Relaxed structures from a DFT study of BH2OC(CF3)(CHC(CF3)(O)) adsorbed on Ir(211)

They can include metastable forms and reference structures, such as a clean host or a free molecule. Learned potentials proposed many of the starting structures, and made any amorphous part.

A slab (BC5F6H3Ir120O2), relaxed in rev-vdW-DF2 with the first 60 atoms held:
137
Lattice="13.643 0 0 -2.7286 13.3674 0 0 0 27.5" pbc="T T F"
Ir 6.822 0 6
Ir -0.273 1.337 6
Ir 6.276 2.674 6
Ir -0.819 4.01 6
Ir 5.73 5.347 6
Ir -1.364 6.684 6
Ir 5.184 8.02 6
Ir -1.91 9.357 6
Ir 4.639 10.694 6
Ir -2.456 12.031 6
Ir 2.183 0.446 6.788
Ir 8.732 1.782 6.788
Ir 1.637 3.119 6.788
Ir 8.186 4.456 6.788
Ir 1.091 5.792 6.788
Ir 7.64 7.129 6.788
Ir 0.546 8.466 6.788
Ir 7.094 9.803 6.788
Ir 0 11.139 6.788
Ir 6.549 12.476 6.788
Ir 11.187 0.891 7.575
Ir 4.093 2.228 7.575
Ir 10.642 3.565 7.575
Ir 3.547 4.901 7.575
Ir 10.096 6.238 7.575
Ir 3.002 7.575 7.575
Ir 9.55 8.912 7.575
Ir 2.456 10.248 7.575
Ir 9.004 11.585 7.575
Ir 1.91 12.922 7.575
Ir 0 0 8.363
Ir 6.549 1.337 8.363
Ir -0.546 2.674 8.363
Ir 6.003 4.01 8.363
Ir -1.091 5.347 8.363
Ir 5.457 6.684 8.363
Ir -1.637 8.02 8.363
Ir 4.912 9.357 8.363
Ir -2.183 10.694 8.363
Ir 4.366 12.031 8.363
Ir 9.004 0.446 9.151
Ir 1.91 1.782 9.151
Ir 8.459 3.119 9.151
Ir 1.364 4.456 9.151
Ir 7.913 5.792 9.151
Ir 0.819 7.129 9.151
Ir 7.367 8.466 9.151
Ir 0.273 9.803 9.151
Ir 6.822 11.139 9.151
Ir -0.273 12.476 9.151
Ir 4.366 0.891 9.938
Ir 10.914 2.228 9.938
Ir 3.82 3.565 9.938
Ir 10.369 4.901 9.938
Ir 3.274 6.238 9.938
Ir 9.823 7.575 9.938
Ir 2.729 8.912 9.938
Ir 9.277 10.248 9.938
Ir 2.183 11.585 9.938
Ir 8.732 12.922 9.938
Ir 13.349 1.335 10.718
Ir 6.249 2.67 10.719
Ir 12.802 4.009 10.719
Ir 5.705 5.342 10.721
Ir 12.258 6.673 10.709
Ir 5.161 8.017 10.722
Ir 11.711 9.353 10.713
Ir 4.611 10.687 10.725
Ir 11.167 12.029 10.714
Ir 4.064 13.361 10.72
Ir 2.148 0.437 11.453
Ir 8.693 1.776 11.454
Ir 1.605 3.125 11.459
Ir 8.152 4.452 11.456
Ir 1.06 5.8 11.486
Ir 7.605 7.122 11.455
Ir 0.511 8.457 11.498
Ir 7.056 9.795 11.456
Ir -0.031 11.119 11.479
Ir 6.507 12.469 11.452
Ir 11.196 0.897 12.256
Ir 4.096 2.245 12.267
Ir 10.647 3.569 12.261
Ir 3.546 4.918 12.268
Ir 10.095 6.253 12.282
Ir 2.995 7.573 12.263
Ir 9.552 8.914 12.263
Ir 2.447 10.227 12.286
Ir 9.004 11.587 12.255
Ir 1.91 12.911 12.259
Ir 11.989 8.005 13.048
Ir 13.631 0.001 13.141
Ir 6.54 1.337 13.143
Ir 13.094 2.674 13.141
Ir 6.005 4.022 13.137
Ir 12.55 5.344 13.133
Ir 5.466 6.688 13.136
Ir 4.917 9.352 13.138
Ir 11.442 10.706 13.124
Ir 4.355 12.024 13.147
Ir 8.977 0.444 13.773
Ir 1.888 1.77 13.779
Ir 8.431 3.112 13.777
Ir 1.345 4.439 13.779
Ir 7.91 5.803 13.787
Ir 7.374 8.454 13.786
Ir 6.788 11.144 13.772
Ir -0.298 12.479 13.777
Ir 0.784 7.125 13.915
Ir 0.197 9.781 13.902
Ir 4.269 0.868 14.499
Ir 10.805 2.207 14.501
Ir 3.729 3.52 14.496
Ir 10.267 4.851 14.504
Ir 2.699 8.926 14.537
Ir 9.164 10.274 14.486
Ir 2.084 11.604 14.505
Ir 8.617 12.913 14.497
Ir 3.261 6.173 14.585
Ir 9.801 7.575 14.558
C 0.55 7.706 15.944
C -0.247 9.014 15.962
O 11.097 8.198 16.095
H 3.142 6.005 16.238
B 3.124 7.493 16.264
C -1.654 9.073 16.28
O 1.862 8.17 16.469
F -1.035 5.995 16.566
H 0.288 9.752 16.576
F -1.486 11.434 16.82
C 0.065 6.655 16.974
H 3.961 7.789 17.072
F 10.219 10.464 17.133
F 1.012 5.725 17.242
C -2.082 10.275 17.163
F -0.236 7.257 18.157
F -1.747 10.007 18.448

A slab (BC5F6H3Ir120O2), relaxed in rev-vdW-DF2 with the first 60 atoms held:
137
Lattice="13.643 0 0 -2.7286 13.3674 0 0 0 27.5" pbc="T T F"
Ir 6.822 0 6
Ir -0.273 1.337 6
Ir 6.276 2.674 6
Ir -0.819 4.01 6
Ir 5.73 5.347 6
Ir -1.364 6.684 6
Ir 5.184 8.02 6
Ir -1.91 9.357 6
Ir 4.639 10.694 6
Ir -2.456 12.031 6
Ir 2.183 0.446 6.788
Ir 8.732 1.782 6.788
Ir 1.637 3.119 6.788
Ir 8.186 4.456 6.788
Ir 1.091 5.792 6.788
Ir 7.64 7.129 6.788
Ir 0.546 8.466 6.788
Ir 7.094 9.803 6.788
Ir 0 11.139 6.788
Ir 6.549 12.476 6.788
Ir 11.187 0.891 7.575
Ir 4.093 2.228 7.575
Ir 10.642 3.565 7.575
Ir 3.547 4.901 7.575
Ir 10.096 6.238 7.575
Ir 3.002 7.575 7.575
Ir 9.55 8.912 7.575
Ir 2.456 10.248 7.575
Ir 9.004 11.585 7.575
Ir 1.91 12.922 7.575
Ir 0 0 8.363
Ir 6.549 1.337 8.363
Ir -0.546 2.674 8.363
Ir 6.003 4.01 8.363
Ir -1.091 5.347 8.363
Ir 5.457 6.684 8.363
Ir -1.637 8.02 8.363
Ir 4.912 9.357 8.363
Ir -2.183 10.694 8.363
Ir 4.366 12.031 8.363
Ir 9.004 0.446 9.151
Ir 1.91 1.782 9.151
Ir 8.459 3.119 9.151
Ir 1.364 4.456 9.151
Ir 7.913 5.792 9.151
Ir 0.819 7.129 9.151
Ir 7.367 8.466 9.151
Ir 0.273 9.803 9.151
Ir 6.822 11.139 9.151
Ir -0.273 12.476 9.151
Ir 4.366 0.891 9.938
Ir 10.914 2.228 9.938
Ir 3.82 3.565 9.938
Ir 10.369 4.901 9.938
Ir 3.274 6.238 9.938
Ir 9.823 7.575 9.938
Ir 2.729 8.912 9.938
Ir 9.277 10.248 9.938
Ir 2.183 11.585 9.938
Ir 8.732 12.922 9.938
Ir 6.798 0 10.724
Ir 13.342 1.336 10.717
Ir 6.256 2.669 10.721
Ir 12.801 4.009 10.726
Ir 5.705 5.342 10.72
Ir 12.252 6.678 10.72
Ir 5.159 8.018 10.717
Ir 11.706 9.351 10.718
Ir 4.614 10.691 10.718
Ir 11.158 12.021 10.715
Ir 7.062 9.8 11.448
Ir 2.143 0.438 11.457
Ir 8.701 1.788 11.48
Ir 1.605 3.114 11.451
Ir 8.152 4.441 11.473
Ir 1.056 5.788 11.452
Ir 7.604 7.118 11.457
Ir 0.507 8.458 11.454
Ir -0.037 11.131 11.454
Ir 6.517 12.479 11.456
Ir 11.187 0.899 12.283
Ir 4.096 2.229 12.26
Ir 10.641 3.549 12.302
Ir 3.544 4.905 12.261
Ir 10.1 6.219 12.261
Ir 3.005 7.58 12.262
Ir 9.55 8.922 12.254
Ir 2.459 10.25 12.26
Ir 9.001 11.613 12.288
Ir 1.911 12.922 12.26
Ir 0.005 0.002 13.105
Ir 6.539 1.326 13.126
Ir 13.094 2.674 13.124
Ir 5.967 4.017 13.114
Ir -1.085 5.346 13.139
Ir 5.437 6.693 13.143
Ir 11.999 8.019 13.14
Ir 4.907 9.363 13.14
Ir 11.459 10.694 13.141
Ir 4.359 12.025 13.146
Ir 8.982 0.408 13.768
Ir 1.896 1.781 13.78
Ir 1.342 4.45 13.779
Ir 7.863 5.827 13.766
Ir 0.799 7.127 13.779
Ir 7.337 8.465 13.775
Ir 0.25 9.801 13.779
Ir 6.798 11.133 13.778
Ir -0.29 12.473 13.78
Ir 8.391 3.129 13.906
Ir 4.261 0.871 14.505
Ir 3.714 3.546 14.506
Ir 10.256 4.944 14.519
Ir 3.17 6.219 14.504
Ir 9.723 7.579 14.492
Ir 2.625 8.893 14.503
Ir 9.176 10.201 14.495
Ir 2.081 11.565 14.503
Ir 10.841 2.195 14.589
Ir 8.699 12.876 14.554
H 7.713 2.997 15.402
B 8.712 4.062 15.943
O 9.651 13.332 16.337
H 7.936 4.859 16.417
C 10.171 2.231 16.572
C 11.643 2.27 16.603
C 12.521 1.141 16.778
H 12.062 3.23 16.92
O 9.544 3.442 16.906
F 8.073 1.166 16.998
F 7.102 13.257 17.138
C 9.386 1.147 17.331
F 0.735 2.56 17.278
F 1.062 0.403 17.411
C 0.162 1.375 17.601
F 9.469 1.398 18.661
F -0.152 1.418 18.92

A slab (BC5F6H3Ir120O2), relaxed in rev-vdW-DF2 with the first 60 atoms held:
137
Lattice="13.643 0 0 -2.7286 13.3674 0 0 0 27.5" pbc="T T F"
Ir 6.822 0 6
Ir -0.273 1.337 6
Ir 6.276 2.674 6
Ir -0.819 4.01 6
Ir 5.73 5.347 6
Ir -1.364 6.684 6
Ir 5.184 8.02 6
Ir -1.91 9.357 6
Ir 4.639 10.694 6
Ir -2.456 12.031 6
Ir 2.183 0.446 6.788
Ir 8.732 1.782 6.788
Ir 1.637 3.119 6.788
Ir 8.186 4.456 6.788
Ir 1.091 5.792 6.788
Ir 7.64 7.129 6.788
Ir 0.546 8.466 6.788
Ir 7.094 9.803 6.788
Ir 0 11.139 6.788
Ir 6.549 12.476 6.788
Ir 11.187 0.891 7.575
Ir 4.093 2.228 7.575
Ir 10.642 3.565 7.575
Ir 3.547 4.901 7.575
Ir 10.096 6.238 7.575
Ir 3.002 7.575 7.575
Ir 9.55 8.912 7.575
Ir 2.456 10.248 7.575
Ir 9.004 11.585 7.575
Ir 1.91 12.922 7.575
Ir 0 0 8.363
Ir 6.549 1.337 8.363
Ir -0.546 2.674 8.363
Ir 6.003 4.01 8.363
Ir -1.091 5.347 8.363
Ir 5.457 6.684 8.363
Ir -1.637 8.02 8.363
Ir 4.912 9.357 8.363
Ir -2.183 10.694 8.363
Ir 4.366 12.031 8.363
Ir 9.004 0.446 9.151
Ir 1.91 1.782 9.151
Ir 8.459 3.119 9.151
Ir 1.364 4.456 9.151
Ir 7.913 5.792 9.151
Ir 0.819 7.129 9.151
Ir 7.367 8.466 9.151
Ir 0.273 9.803 9.151
Ir 6.822 11.139 9.151
Ir -0.273 12.476 9.151
Ir 4.366 0.891 9.938
Ir 10.914 2.228 9.938
Ir 3.82 3.565 9.938
Ir 10.369 4.901 9.938
Ir 3.274 6.238 9.938
Ir 9.823 7.575 9.938
Ir 2.729 8.912 9.938
Ir 9.277 10.248 9.938
Ir 2.183 11.585 9.938
Ir 8.732 12.922 9.938
Ir 13.351 1.332 10.72
Ir 6.237 2.664 10.73
Ir 12.801 4.003 10.719
Ir 5.701 5.339 10.725
Ir 12.252 6.676 10.717
Ir 5.163 8.015 10.712
Ir 11.707 9.353 10.718
Ir 4.609 10.695 10.713
Ir 11.166 12.026 10.719
Ir 4.055 13.365 10.726
Ir 1.064 5.782 11.445
Ir 0.511 8.455 11.45
Ir 2.162 0.441 11.464
Ir 8.689 1.774 11.456
Ir 1.61 3.116 11.464
Ir 8.145 4.446 11.456
Ir 7.606 7.121 11.453
Ir 7.061 9.797 11.451
Ir -0.03 11.136 11.451
Ir 6.509 12.47 11.457
Ir 3.002 7.57 12.243
Ir 11.196 0.892 12.261
Ir 4.087 2.26 12.332
Ir 10.642 3.562 12.258
Ir 3.548 4.926 12.321
Ir 10.097 6.238 12.259
Ir 9.555 8.913 12.258
Ir 2.454 10.236 12.274
Ir 9.012 11.59 12.258
Ir 1.922 12.892 12.327
Ir 6.545 1.338 13.148
Ir 13.087 2.663 13.142
Ir 6.004 4.017 13.14
Ir 12.533 5.332 13.145
Ir 5.463 6.69 13.125
Ir 11.994 8.021 13.142
Ir 4.934 9.364 13.097
Ir 11.45 10.693 13.149
Ir 4.374 12.035 13.129
Ir -2.726 13.364 13.145
Ir 0.739 7.1 13.749
Ir 8.99 0.443 13.783
Ir 1.882 1.77 13.789
Ir 8.44 3.116 13.782
Ir 1.314 4.453 13.771
Ir 7.897 5.794 13.782
Ir 7.358 8.466 13.773
Ir 0.22 9.799 13.759
Ir 6.813 11.135 13.779
Ir -0.298 12.459 13.79
Ir 2.65 8.899 14.442
Ir 4.256 0.854 14.529
Ir 10.811 2.208 14.504
Ir 10.266 4.881 14.502
Ir 9.726 7.556 14.503
Ir 9.183 10.229 14.503
Ir 8.633 12.901 14.503
Ir 3.732 3.555 14.578
Ir 3.181 6.28 14.603
Ir 2.116 11.539 14.601
B 3.3 9.927 16.171
H 2.414 10.958 16.334
C 3.43 7.313 16.47
F 5.694 8.132 16.548
O 3.474 3.869 16.637
C 2.563 6.13 16.607
O 2.714 8.578 16.588
H 4.387 10.234 16.551
H 1.522 6.397 16.848
C 2.946 4.838 17.219
C 4.788 7.353 17.168
F 5.311 6.105 17.251
F 4.648 7.825 18.431
F 1.156 4.412 18.693
C 2.505 4.593 18.674
F 3.086 3.516 19.209
F 2.785 5.668 19.442

A slab (BC5F6H3Ir120O2), relaxed in rev-vdW-DF2 with the first 60 atoms held:
137
Lattice="13.643 0 0 -2.7286 13.3674 0 0 0 27.5" pbc="T T F"
Ir 6.822 0 6
Ir -0.273 1.337 6
Ir 6.276 2.674 6
Ir -0.819 4.01 6
Ir 5.73 5.347 6
Ir -1.364 6.684 6
Ir 5.184 8.02 6
Ir -1.91 9.357 6
Ir 4.639 10.694 6
Ir -2.456 12.031 6
Ir 2.183 0.446 6.788
Ir 8.732 1.782 6.788
Ir 1.637 3.119 6.788
Ir 8.186 4.456 6.788
Ir 1.091 5.792 6.788
Ir 7.64 7.129 6.788
Ir 0.546 8.466 6.788
Ir 7.094 9.803 6.788
Ir 0 11.139 6.788
Ir 6.549 12.476 6.788
Ir 11.187 0.891 7.575
Ir 4.093 2.228 7.575
Ir 10.642 3.565 7.575
Ir 3.547 4.901 7.575
Ir 10.096 6.238 7.575
Ir 3.002 7.575 7.575
Ir 9.55 8.912 7.575
Ir 2.456 10.248 7.575
Ir 9.004 11.585 7.575
Ir 1.91 12.922 7.575
Ir 0 0 8.363
Ir 6.549 1.337 8.363
Ir -0.546 2.674 8.363
Ir 6.003 4.01 8.363
Ir -1.091 5.347 8.363
Ir 5.457 6.684 8.363
Ir -1.637 8.02 8.363
Ir 4.912 9.357 8.363
Ir -2.183 10.694 8.363
Ir 4.366 12.031 8.363
Ir 9.004 0.446 9.151
Ir 1.91 1.782 9.151
Ir 8.459 3.119 9.151
Ir 1.364 4.456 9.151
Ir 7.913 5.792 9.151
Ir 0.819 7.129 9.151
Ir 7.367 8.466 9.151
Ir 0.273 9.803 9.151
Ir 6.822 11.139 9.151
Ir -0.273 12.476 9.151
Ir 4.366 0.891 9.938
Ir 10.914 2.228 9.938
Ir 3.82 3.565 9.938
Ir 10.369 4.901 9.938
Ir 3.274 6.238 9.938
Ir 9.823 7.575 9.938
Ir 2.729 8.912 9.938
Ir 9.277 10.248 9.938
Ir 2.183 11.585 9.938
Ir 8.732 12.922 9.938
Ir 13.349 1.33 10.718
Ir 6.246 2.669 10.721
Ir 12.805 4.008 10.718
Ir 5.699 5.341 10.724
Ir 12.256 6.681 10.723
Ir 5.16 8.017 10.72
Ir 11.713 9.353 10.72
Ir 4.615 10.69 10.717
Ir 11.169 12.019 10.723
Ir 4.066 13.364 10.721
Ir 1.608 3.117 11.447
Ir 2.154 0.424 11.458
Ir 8.693 1.775 11.455
Ir 8.146 4.448 11.454
Ir 1.059 5.794 11.472
Ir 7.6 7.121 11.457
Ir 0.509 8.467 11.48
Ir 7.058 9.796 11.451
Ir -0.023 11.113 11.491
Ir 6.513 12.469 11.457
Ir 11.194 0.891 12.261
Ir 4.096 2.223 12.272
Ir 10.646 3.564 12.259
Ir 3.548 4.934 12.3
Ir 10.096 6.237 12.259
Ir 2.994 7.584 12.289
Ir 9.55 8.915 12.261
Ir 2.448 10.246 12.263
Ir 9.013 11.585 12.263
Ir 1.915 12.908 12.268
Ir 6.546 1.332 13.139
Ir 13.085 2.667 13.139
Ir 5.994 4.014 13.148
Ir 12.537 5.335 13.135
Ir 5.45 6.685 13.136
Ir 11.973 8.02 13.107
Ir 4.925 9.361 13.126
Ir 11.457 10.691 13.143
Ir 4.369 12.034 13.127
Ir 10.908 13.365 13.14
Ir 8.988 0.445 13.781
Ir 1.875 1.773 13.777
Ir 8.437 3.116 13.779
Ir 1.338 4.417 13.762
Ir 7.891 5.785 13.782
Ir 0.761 7.125 13.818
Ir 7.351 8.465 13.78
Ir 6.808 11.134 13.779
Ir -0.302 12.48 13.778
Ir 0.237 9.768 13.935
Ir 4.258 0.898 14.497
Ir 10.809 2.208 14.504
Ir 3.72 3.526 14.503
Ir 10.266 4.882 14.503
Ir 9.715 7.548 14.502
Ir 2.754 8.938 14.515
Ir 9.174 10.229 14.508
Ir 8.63 12.902 14.506
Ir 3.155 6.216 14.562
Ir 2.126 11.638 14.59
C 0.212 7.484 15.847
C 0.387 9.017 15.938
H -0.843 7.234 16.02
H 1.846 11.692 16.239
B 2.564 10.394 16.269
O 2.268 6.301 16.471
O 1.751 9.205 16.46
C 1.08 6.64 16.696
F -1.85 9.364 16.698
C -0.558 9.635 16.986
H 3.442 10.502 17.079
F -0.423 10.975 17.085
F 0.766 4.656 17.974
C 0.507 5.98 17.977
F -0.828 6.143 18.074
F -0.302 9.12 18.22
F 1.085 6.524 19.067

A slab (BC5F6H3Ir120O2), relaxed in rev-vdW-DF2 with the first 60 atoms held:
137
Lattice="13.643 0 0 -2.7286 13.3674 0 0 0 27.5" pbc="T T F"
Ir 6.822 0 6
Ir -0.273 1.337 6
Ir 6.276 2.674 6
Ir -0.819 4.01 6
Ir 5.73 5.347 6
Ir -1.364 6.684 6
Ir 5.184 8.02 6
Ir -1.91 9.357 6
Ir 4.639 10.694 6
Ir -2.456 12.031 6
Ir 2.183 0.446 6.788
Ir 8.732 1.782 6.788
Ir 1.637 3.119 6.788
Ir 8.186 4.456 6.788
Ir 1.091 5.792 6.788
Ir 7.64 7.129 6.788
Ir 0.546 8.466 6.788
Ir 7.094 9.803 6.788
Ir 0 11.139 6.788
Ir 6.549 12.476 6.788
Ir 11.187 0.891 7.575
Ir 4.093 2.228 7.575
Ir 10.642 3.565 7.575
Ir 3.547 4.901 7.575
Ir 10.096 6.238 7.575
Ir 3.002 7.575 7.575
Ir 9.55 8.912 7.575
Ir 2.456 10.248 7.575
Ir 9.004 11.585 7.575
Ir 1.91 12.922 7.575
Ir 0 0 8.363
Ir 6.549 1.337 8.363
Ir -0.546 2.674 8.363
Ir 6.003 4.01 8.363
Ir -1.091 5.347 8.363
Ir 5.457 6.684 8.363
Ir -1.637 8.02 8.363
Ir 4.912 9.357 8.363
Ir -2.183 10.694 8.363
Ir 4.366 12.031 8.363
Ir 9.004 0.446 9.151
Ir 1.91 1.782 9.151
Ir 8.459 3.119 9.151
Ir 1.364 4.456 9.151
Ir 7.913 5.792 9.151
Ir 0.819 7.129 9.151
Ir 7.367 8.466 9.151
Ir 0.273 9.803 9.151
Ir 6.822 11.139 9.151
Ir -0.273 12.476 9.151
Ir 4.366 0.891 9.938
Ir 10.914 2.228 9.938
Ir 3.82 3.565 9.938
Ir 10.369 4.901 9.938
Ir 3.274 6.238 9.938
Ir 9.823 7.575 9.938
Ir 2.729 8.912 9.938
Ir 9.277 10.248 9.938
Ir 2.183 11.585 9.938
Ir 8.732 12.922 9.938
Ir 13.347 1.33 10.719
Ir 6.242 2.671 10.715
Ir 12.799 4.001 10.716
Ir 5.703 5.343 10.717
Ir 12.255 6.681 10.718
Ir 5.157 8.016 10.724
Ir 11.71 9.352 10.721
Ir 4.607 10.686 10.728
Ir 11.164 12.024 10.72
Ir 4.063 13.358 10.717
Ir 1.604 3.11 11.45
Ir 2.157 0.431 11.457
Ir 8.692 1.773 11.456
Ir 8.146 4.449 11.454
Ir 1.054 5.788 11.453
Ir 7.602 7.123 11.455
Ir 0.521 8.466 11.463
Ir 7.061 9.794 11.454
Ir -0.023 11.13 11.463
Ir 6.513 12.467 11.457
Ir 11.197 0.889 12.26
Ir 4.098 2.204 12.28
Ir 10.642 3.563 12.257
Ir 3.548 4.911 12.263
Ir 10.1 6.241 12.259
Ir 3.006 7.584 12.271
Ir 9.553 8.912 12.26
Ir 2.453 10.269 12.324
Ir 9.009 11.585 12.261
Ir 1.917 12.917 12.305
Ir 6.554 1.34 13.107
Ir 13.09 2.663 13.144
Ir 6.001 4.009 13.137
Ir 12.53 5.332 13.135
Ir 5.454 6.686 13.139
Ir 11.993 8.013 13.139
Ir 4.912 9.358 13.134
Ir 4.379 12.037 13.112
Ir -2.728 13.36 13.142
Ir 11.457 10.697 13.153
Ir 8.997 0.446 13.781
Ir 1.874 1.774 13.77
Ir 8.441 3.116 13.782
Ir 1.322 4.439 13.771
Ir 7.891 5.787 13.779
Ir 0.768 7.085 13.763
Ir 7.348 8.462 13.783
Ir 0.217 9.805 13.78
Ir 6.81 11.135 13.782
Ir -0.288 12.461 13.788
Ir 4.264 0.921 14.537
Ir 10.816 2.21 14.503
Ir 3.694 3.564 14.484
Ir 10.266 4.881 14.501
Ir 3.169 6.173 14.491
Ir 9.72 7.553 14.503
Ir 9.179 10.226 14.504
Ir 8.634 12.899 14.504
Ir 2.599 8.847 14.564
Ir 2.211 11.566 14.653
H 1.809 8.473 15.95
O 5.102 1.13 16.404
C 3.296 12.268 16.368
H 4.301 11.844 16.47
B 3.185 9.02 16.556
C 2.267 11.265 16.738
C 5.972 0.292 16.753
H 3.842 8.185 17.119
F 0.377 12.687 17.192
F 8.294 0.421 17.268
O 2.866 10.127 17.3
F 0.18 10.546 17.574
C 1.044 11.585 17.598
C 7.071 0.818 17.7
F 7.06 2.152 17.782
F 6.886 0.304 18.939
F 1.406 11.79 18.889

A slab (BC5F6H3Ir120O2), relaxed in rev-vdW-DF2 with the first 60 atoms held:
137
Lattice="13.643 0 0 -2.7286 13.3674 0 0 0 27.5" pbc="T T F"
Ir 6.822 0 6
Ir -0.273 1.337 6
Ir 6.276 2.674 6
Ir -0.819 4.01 6
Ir 5.73 5.347 6
Ir -1.364 6.684 6
Ir 5.184 8.02 6
Ir -1.91 9.357 6
Ir 4.639 10.694 6
Ir -2.456 12.031 6
Ir 2.183 0.446 6.788
Ir 8.732 1.782 6.788
Ir 1.637 3.119 6.788
Ir 8.186 4.456 6.788
Ir 1.091 5.792 6.788
Ir 7.64 7.129 6.788
Ir 0.546 8.466 6.788
Ir 7.094 9.803 6.788
Ir 0 11.139 6.788
Ir 6.549 12.476 6.788
Ir 11.187 0.891 7.575
Ir 4.093 2.228 7.575
Ir 10.642 3.565 7.575
Ir 3.547 4.901 7.575
Ir 10.096 6.238 7.575
Ir 3.002 7.575 7.575
Ir 9.55 8.912 7.575
Ir 2.456 10.248 7.575
Ir 9.004 11.585 7.575
Ir 1.91 12.922 7.575
Ir 0 0 8.363
Ir 6.549 1.337 8.363
Ir -0.546 2.674 8.363
Ir 6.003 4.01 8.363
Ir -1.091 5.347 8.363
Ir 5.457 6.684 8.363
Ir -1.637 8.02 8.363
Ir 4.912 9.357 8.363
Ir -2.183 10.694 8.363
Ir 4.366 12.031 8.363
Ir 9.004 0.446 9.151
Ir 1.91 1.782 9.151
Ir 8.459 3.119 9.151
Ir 1.364 4.456 9.151
Ir 7.913 5.792 9.151
Ir 0.819 7.129 9.151
Ir 7.367 8.466 9.151
Ir 0.273 9.803 9.151
Ir 6.822 11.139 9.151
Ir -0.273 12.476 9.151
Ir 4.366 0.891 9.938
Ir 10.914 2.228 9.938
Ir 3.82 3.565 9.938
Ir 10.369 4.901 9.938
Ir 3.274 6.238 9.938
Ir 9.823 7.575 9.938
Ir 2.729 8.912 9.938
Ir 9.277 10.248 9.938
Ir 2.183 11.585 9.938
Ir 8.732 12.922 9.938
Ir 13.349 1.33 10.717
Ir 6.237 2.665 10.727
Ir 12.801 4.005 10.716
Ir 5.7 5.341 10.72
Ir 12.251 6.685 10.72
Ir 5.161 8.023 10.711
Ir 11.714 9.357 10.721
Ir 4.625 10.698 10.713
Ir 11.172 12.023 10.728
Ir 4.059 13.361 10.723
Ir 1.058 5.794 11.449
Ir 2.161 0.437 11.466
Ir 8.688 1.772 11.458
Ir 1.612 3.113 11.453
Ir 8.135 4.444 11.464
Ir 7.606 7.122 11.452
Ir 0.514 8.486 11.489
Ir 7.066 9.799 11.451
Ir -0.016 11.125 11.486
Ir 6.508 12.472 11.459
Ir 2.976 7.585 12.231
Ir 11.192 0.89 12.259
Ir 4.096 2.267 12.342
Ir 10.641 3.566 12.257
Ir 3.551 4.917 12.279
Ir 10.091 6.236 12.257
Ir 9.552 8.915 12.259
Ir 2.468 10.259 12.281
Ir 9.016 11.587 12.264
Ir 1.909 12.914 12.277
Ir 0.002 0.01 13.147
Ir 6.548 1.337 13.137
Ir 13.08 2.657 13.138
Ir 5.987 4.017 13.149
Ir 12.536 5.335 13.139
Ir 5.466 6.693 13.108
Ir 11.979 8.005 13.127
Ir 4.947 9.387 13.096
Ir 11.451 10.7 13.137
Ir 4.343 12.032 13.15
Ir 1.301 4.433 13.743
Ir 0.749 7.102 13.741
Ir 8.988 0.446 13.784
Ir 1.895 1.791 13.792
Ir 8.44 3.118 13.784
Ir 7.896 5.797 13.786
Ir 7.357 8.463 13.777
Ir 6.815 11.144 13.782
Ir -0.31 12.48 13.784
Ir 0.196 9.752 13.993
Ir 4.263 0.867 14.531
Ir 10.81 2.209 14.501
Ir 10.268 4.883 14.501
Ir 3.136 6.242 14.508
Ir 9.721 7.557 14.505
Ir 2.853 8.845 14.508
Ir 9.175 10.227 14.506
Ir 8.636 12.908 14.506
Ir 2.051 11.6 14.641
Ir 3.681 3.567 14.65
H -0.651 9.538 15.332
B 1.489 9.792 15.763
H 2.382 12.231 16.084
O 3.493 4.575 16.514
C 2.714 5.706 16.492
F 0.744 4.344 16.631
C 3.368 7.015 16.552
C 2.965 8.483 16.58
F 0.473 6.508 16.798
H 4.439 6.922 16.764
O 1.661 9.048 16.941
F 5.285 9.006 16.942
C 1.318 5.49 17.076
C 4.027 9.251 17.396
F 3.845 10.581 17.386
F 1.411 5.391 18.421
F 3.983 8.845 18.693
